Relaxed structures: amorphous Fe51Ni29Ta20

A learned potential made each cell by melting and quenching, and DFT then relaxed it at 0 K.

A cell of the glass, with its volume free (Fe51Ni29Ta20), relaxed in r2SCAN:
100
Lattice="10.844 0 0 0 10.844 0 0 0 10.844" pbc="T T T"
Fe 2.752 3.605 0.092
Fe 7.856 1.805 0.262
Ni 2.511 6.085 0.322
Fe 4.681 7.17 0.449
Ni 6.794 8.465 0.415
Ta 1.508 1.295 0.563
Ni 8.552 3.949 0.748
Ni 0.062 9.723 0.804
Ni 10.14 2.259 1.019
Ta 0.614 4.469 1.139
Ta 6.916 5.93 1.057
Ta 5.879 3.175 1.189
Ni 9.528 6.075 1.305
Fe 4.54 9.414 1.315
Fe 8.571 10.759 1.289
Fe 4.01 1.28 1.434
Fe 0.934 7.354 1.68
Ta 8.936 8.331 1.918
Ni 2.192 10.063 1.914
Ta 3.981 5.212 2.261
Ni 3.199 7.726 2.335
Fe 6.3 0.984 2.442
Fe 2.752 3.145 2.353
Fe 6.523 9.521 2.629
Fe 8.521 1.818 2.683
Fe 5.701 7.273 2.81
Ta 10.809 0.418 2.992
Fe 0.341 2.915 3.173
Ta 8.808 4.162 3.152
Fe 4.127 10.672 3.3
Ni 6.241 4.672 3.413
Ni 8.071 6.541 3.392
Fe 0.107 8.815 3.372
Ni 2.277 1.221 3.511
Ta 10.685 6.234 3.726
Ta 4.661 2.475 3.942
Fe 8.369 10.519 3.857
Fe 2.157 6.924 4.237
Fe 4.378 8.639 4.367
Fe 2.003 9.647 4.432
Ta 2.237 4.17 4.629
Fe 7.114 2.108 4.662
Fe 4.427 6.119 4.662
Fe 5.941 10.813 4.766
Fe 9.027 8.378 4.93
Fe 6.688 8.508 4.893
Fe 9.479 1.894 5.083
Ni 10.611 4.039 5.195
Fe 6.882 6.197 5.317
Fe 10.388 10.404 5.394
Fe 1.148 1.551 5.526
Fe 8.044 4.107 5.498
Fe 5.514 4.089 5.754
Fe 9.327 6.157 5.825
Ta 3.597 0.181 5.912
Fe 0.378 8.119 5.862
Fe 0.982 5.922 6.3
Ni 3.543 2.759 6.359
Ta 7.877 10.699 6.406
Ta 3.014 7.939 6.468
Fe 5.753 1.609 6.713
Ni 3.294 5.283 6.733
Ni 5.302 6.723 6.947
Fe 5.45 9.27 6.906
Ni 1.335 10.204 6.901
Ni 1.385 3.528 7.107
Fe 7.728 7.779 7.111
Fe 7.942 2.565 7.184
Fe 9.967 4.147 7.453
Ta 10.352 1.324 7.608
Fe 7.733 5.362 7.66
Ni 10.04 6.677 7.958
Ta 9.806 9.197 7.967
Fe 5.387 4.394 8.127
Ni 1.277 7.978 8.268
Ni 3.174 9.592 8.266
Ta 2.477 1.411 8.38
Ni 4.977 0.286 8.48
Ni 3.2 3.862 8.648
Fe 8 0.577 8.849
Fe 7.059 9.24 8.824
Fe 3.688 6.613 8.889
Ta 1.284 5.487 8.987
Ni 6.463 2.322 9.09
Fe 6.113 6.819 9.22
Ni 9.04 2.829 9.347
Fe 0.985 10.328 9.321
Fe 0.587 3.003 9.633
Ni 4.871 8.888 9.648
Fe 7.163 4.425 9.784
Fe 9.719 5.082 9.836
Fe 8.388 7.077 9.766
Fe 4.409 2.255 9.988
Ni 10.024 0.688 10.147
Fe 10.696 7.559 10.33
Ni 8.889 9.396 10.308
Ni 4.743 4.939 10.428
Ni 3.396 10.788 10.391
Ta 2.361 8.521 10.605
Ta 6.042 0.14 10.777

A cell of the glass, with its volume free (Fe51Ni29Ta20), relaxed in r2SCAN:
100
Lattice="10.8388 0 0 0 10.8388 0 0 0 10.8388" pbc="T T T"
Ni 1.659 2.17 0.108
Fe 3.944 3.32 0.215
Fe 0.623 7.025 0.156
Ta 7.611 7.733 0.395
Fe 4.946 7.889 0.375
Ni 8.73 10.421 0.378
Fe 2.119 10.706 0.555
Fe 3.633 5.778 0.796
Fe 6.299 2.752 0.861
Fe 2.505 8.324 0.916
Ta 0.013 9.198 1.319
Fe 4.291 10.046 1.402
Ni 8.794 2.076 1.453
Fe 10.728 4.187 1.711
Ta 8.015 4.723 1.686
Ni 1.52 6.023 1.916
Ta 6.735 0.429 2.038
Fe 2.351 3.814 1.989
Fe 5.658 6.406 2.061
Ni 9.941 6.679 2.068
Ta 0.386 1.289 2.179
Ta 3.501 1.516 2.151
Fe 6.153 8.81 2.298
Ni 8.611 9.116 2.326
Fe 4.964 4.016 2.35
Fe 3.862 8.109 2.803
Fe 2.163 10.067 2.908
Ni 7.75 7.017 3.029
Fe 7.413 2.854 3.392
Fe 1.349 7.842 3.425
Ni 8.863 0.77 3.498
Fe 9.837 3.064 3.566
Ta 3.342 5.778 3.603
Fe 10.528 10.048 3.648
Ni 5.278 1.933 3.739
Ni 6.476 5.07 3.855
Fe 0.427 5.397 3.936
Fe 1.403 3.067 3.979
Ni 8.925 5.163 4.149
Fe 7.507 9.479 4.26
Ta 4.656 10.238 4.273
Ta 9.761 7.769 4.498
Ni 2.725 1.003 4.562
Ni 3.725 3.343 4.56
Ta 5.845 7.572 4.641
Fe 6.865 0.828 4.888
Fe 0.196 1.284 5.131
Ni 3.257 7.917 5.183
Ta 1.372 9.699 5.432
Ni 8.65 2.27 5.515
Fe 2.18 4.806 5.631
Fe 4.894 5.404 5.599
Fe 6.25 3.306 5.757
Fe 1.144 6.907 5.873
Fe 7.512 5.626 5.953
Ta 9.154 10.548 5.972
Ta 10.588 3.69 6.11
Fe 4.75 1.44 6.284
Ni 8.095 8.08 6.436
Fe 2.14 2.352 6.476
Fe 6.536 9.905 6.501
Fe 9.809 6.022 6.551
Fe 4.407 9.16 6.876
Ni 2.959 0.119 7.039
Fe 4.052 3.77 7.034
Fe 5.892 7.21 7.042
Fe 7.18 1.408 7.27
Ni 8.055 3.731 7.413
Ta 3.472 6.502 7.379
Ta 10.373 8.417 7.432
Ni 2.142 8.606 7.614
Fe 0.406 0.024 7.667
Ni 9.475 1.718 7.946
Fe 1.724 4.588 7.851
Fe 5.993 4.929 7.902
Fe 5.516 0.235 8.447
Fe 0.76 2.48 8.544
Fe 10.034 4.473 8.547
Ta 8.087 6.498 8.57
Ni 0.504 6.558 8.643
Ni 6.245 8.695 8.722
Fe 3.209 2.468 8.838
Ta 8.275 9.963 8.756
Fe 5.606 2.823 8.941
Ni 2.118 0.494 9.191
Ni 3.827 4.823 9.262
Ni 5.203 6.718 9.297
Ta 3.83 9.442 9.553
Ni 2.707 7.024 9.701
Fe 1.069 9.125 9.674
Ni 7.798 4.106 9.836
Ta 7.726 1.594 9.934
Ni 9.661 8.162 9.92
Fe 10.637 0.52 10.159
Ta 1.434 4.609 10.362
Fe 10.055 2.954 10.484
Fe 4.749 1.084 10.633
Fe 9.579 5.586 10.579
Ni 6.301 10.005 10.708
Fe 5.893 5.05 10.761

A cell of the glass, with its volume free (Fe51Ni29Ta20), relaxed in r2SCAN:
100
Lattice="10.8334 0 0 0 10.8334 0 0 0 10.8334" pbc="T T T"
Ni 1.112 4.337 0.117
Ta 5.014 10.035 0.057
Fe 9.84 5.609 0.176
Ni 9.893 3.139 0.629
Ta 3.418 5.014 0.713
Ni 4.846 7.207 0.727
Ni 3.058 0.609 0.822
Fe 6.101 4.814 0.792
Ta 1.186 9.129 0.889
Fe 0.453 0.923 0.967
Ta 4.893 2.236 1.006
Fe 6.905 0.462 1.322
Fe 7.539 2.984 1.371
Ta 8.913 9.586 1.546
Fe 1.564 6.601 1.628
Fe 2.174 2.85 1.678
Ni 6.343 8.812 1.802
Fe 8.307 5.303 1.858
Fe 3.576 8.832 1.937
Fe 10.198 7.274 2.165
Fe 9.054 1.322 2.322
Ta 0.037 4.612 2.453
Fe 5.862 6.387 2.631
Ni 4.831 10.763 2.619
Fe 2.227 0 2.8
Fe 4.656 4.109 2.777
Fe 10.771 10.283 2.95
Ni 3.476 6.545 3.069
Ni 6.359 1.986 3.225
Fe 7.892 7.494 3.232
Fe 3.577 1.922 3.301
Fe 7.203 10.289 3.435
Ta 0.68 1.92 3.552
Fe 2.448 4.264 3.727
Ta 7.078 4.385 3.809
Ta 1.833 8.56 3.793
Ni 9.273 3.112 3.996
Ni 9.304 5.712 4.248
Ta 5.107 8.399 4.263
Fe 9.901 8.547 4.254
Fe 0.834 6.328 4.353
Fe 9.081 0.414 4.498
Fe 3.393 0.029 4.847
Ni 4.81 5.501 4.807
Ni 5.718 0.482 4.898
Ta 4.77 2.914 5.228
Fe 0.345 4.077 5.181
Ni 7.043 6.581 5.286
Ni 7.578 8.913 5.259
Ni 0.988 10.663 5.3
Ni 2.217 2.219 5.515
Ni 7.522 2.349 5.497
Fe 2.972 6.823 5.472
Ni 2.649 4.598 6.094
Ni 6.496 4.495 6.193
Fe 9.29 7.15 6.171
Fe 0.78 8.365 6.185
Ta 10.259 1.709 6.294
Fe 9.525 9.776 6.315
Fe 3.09 9.094 6.381
Fe 7.424 0.221 6.529
Ni 5.523 9.458 6.533
Ta 8.89 4.385 6.706
Ni 5.152 7.163 6.689
Fe 4.541 0.716 6.923
Ta 0.627 5.947 7.104
Fe 1.038 3.296 7.419
Fe 4.576 4.974 7.365
Fe 2.179 0.828 7.457
Fe 3.527 2.845 7.675
Ta 6.268 2.586 7.76
Ta 7.591 8.414 7.839
Ni 0.242 10.554 7.788
Fe 3.059 7.08 7.95
Fe 8.69 2.279 8.171
Fe 6.844 5.845 8.17
Fe 10.154 8.381 8.255
Ni 3.833 9.797 8.49
Ni 6.164 10.623 8.548
Ni 8.715 10.755 8.497
Ni 1.589 8.791 8.564
Fe 9.158 6.267 8.655
Fe 2.537 4.8 8.83
Fe 5.416 8.195 9.029
Fe 10.557 4.312 9.065
Fe 4.314 1.22 9.323
Ta 0.027 1.796 9.341
Fe 4.811 6.016 9.541
Fe 4.911 3.676 9.65
Fe 2.04 10.779 9.726
Ta 7.947 4.089 9.807
Ta 1.012 6.684 9.865
Fe 6.738 1.506 10.048
Fe 2.523 2.594 9.98
Fe 10.402 10.135 10.059
Ni 3.128 8.123 10.3
Ni 7.523 9.587 10.283
Fe 9.735 7.947 10.572
Ni 8.878 1.048 10.756
Ta 7.31 7.066 10.801

A cell of the glass, with its volume free (Fe51Ni29Ta20), relaxed in r2SCAN:
100
Lattice="10.8557 0 0 0 10.8557 0 0 0 10.8557" pbc="T T T"
Fe 1.363 4.756 0.261
Ni 8.925 10.383 0.261
Ni 4.309 9.455 0.424
Ni 3.755 4.086 0.577
Ta 8.262 1.841 0.715
Fe 6.31 0.018 0.826
Fe 3.899 1.406 0.835
Fe 6.34 8.154 0.83
Fe 5.842 2.797 0.909
Fe 2.093 10.719 1.032
Ni 8.087 4.266 1.097
Fe 0.017 7.076 1.132
Fe 2.183 8.155 1.181
Fe 8.354 6.524 1.365
Ta 5.791 5.478 1.562
Fe 0.163 1.833 1.717
Fe 2.769 5.841 1.9
Fe 8.505 8.802 1.89
Ta 10.542 4.741 2.097
Ni 2.166 3.299 2.208
Ni 4.407 7.819 2.215
Ta 0.094 9.671 2.308
Fe 4.247 10.381 2.517
Fe 8.697 0.255 2.601
Fe 6.408 1.184 2.895
Fe 8.949 2.665 3.002
Fe 6.568 9.774 3.092
Fe 6.701 3.436 3.166
Fe 4.303 4.103 3.189
Ni 4.246 1.849 3.276
Fe 9.617 7.166 3.323
Fe 8.231 5.199 3.414
Fe 1.26 7.065 3.386
Ta 1.911 1.006 3.47
Ta 6.776 7.304 3.513
Ni 2.45 9.219 3.467
Ni 0.388 3.071 3.841
Fe 4.135 6.289 4.003
Fe 10.265 0.951 4.305
Fe 2.101 4.895 4.269
Fe 8.96 9.319 4.271
Ni 4.728 8.688 4.394
Fe 10.534 5.302 4.677
Fe 7.789 0.753 4.924
Ta 4.037 0.049 5.212
Fe 5.805 2.117 5.287
Ta 6.016 4.77 5.266
Ta 0.687 9.845 5.333
Fe 3.449 2.945 5.391
Ta 8.65 3.536 5.443
Ni 10.8 7.501 5.484
Fe 6.86 9.193 5.452
Ta 2.73 7.783 5.636
Ta 8.316 6.724 5.74
Fe 5.453 7.11 6.095
Ta 0.595 3.344 6.234
Fe 1.827 1.074 6.412
Ni 3.726 5.346 6.407
Ni 9.185 9.152 6.595
Ta 9.644 1.01 6.754
Fe 1.484 5.682 6.768
Ni 4.852 9.247 6.982
Fe 9.997 5.479 7.141
Ni 2.595 9.786 7.185
Fe 4.457 1.372 7.333
Fe 7.201 2.562 7.351
Ta 6.855 10.845 7.398
Ni 5.092 3.676 7.5
Ni 2.685 3.052 7.659
Fe 7.536 5.083 7.742
Ni 6.997 8.174 7.662
Ta 0.507 7.874 7.856
Fe 0.453 10.405 8.022
Fe 9.427 3.399 8.101
Ni 3.225 7.353 8.058
Ni 5.381 6.096 8.224
Fe 8.952 7.285 8.335
Fe 0.532 2.035 8.428
Ni 0.777 4.379 8.752
Fe 9.13 9.8 8.777
Ni 2.494 0.802 8.974
Ni 8.709 1.286 9.136
Ta 3.202 4.973 9.051
Fe 5.249 8.275 9.259
Fe 4.645 10.733 9.268
Fe 6.319 1.64 9.5
Ni 4.144 2.509 9.576
Ta 2.506 9.196 9.649
Ni 7.802 3.591 9.71
Ni 6.956 9.837 9.733
Fe 5.657 4.351 9.865
Ni 1.524 6.752 9.902
Ta 9.733 5.598 9.953
Fe 7.014 6.326 10.021
Ta 0.166 0.524 10.355
Fe 0.03 8.787 10.423
Ni 8.551 8.1 10.471
Ni 1.892 2.519 10.627
Fe 10.244 3.132 10.574
Fe 4.118 6.812 10.735
